Relaxed crystal structures

La2Zn2Cl (R-3m), relaxed in r2SCAN:
{"group": "R-3m", "cell": {"a": 4.398, "c": 21.977}, "sites": [["La", "6c", 0, 0, 0.4112], ["Zn", "6c", 0, 0, 0.1711], ["Cl", "3a", 0, 0, 0]]}

KCo2Se2 (I4/mmm), no spin, relaxed in r2SCAN:
{"group": "I4/mmm", "cell": {"a": 3.702, "c": 13.899}, "sites": [["K", "2a", 0, 0, 0], ["Co", "4d", 0, 0.5, 0.25], ["Se", "4e", 0, 0, 0.3515]]}

KCo2Se2 (I4/mmm), relaxed in PBEsol:
{"group": "I4/mmm", "cell": {"a": 3.806, "c": 13.002}, "sites": [["K", "2a", 0, 0, 0], ["Co", "4d", 0, 0.5, 0.25], ["Se", "4e", 0, 0, 0.3507]]}
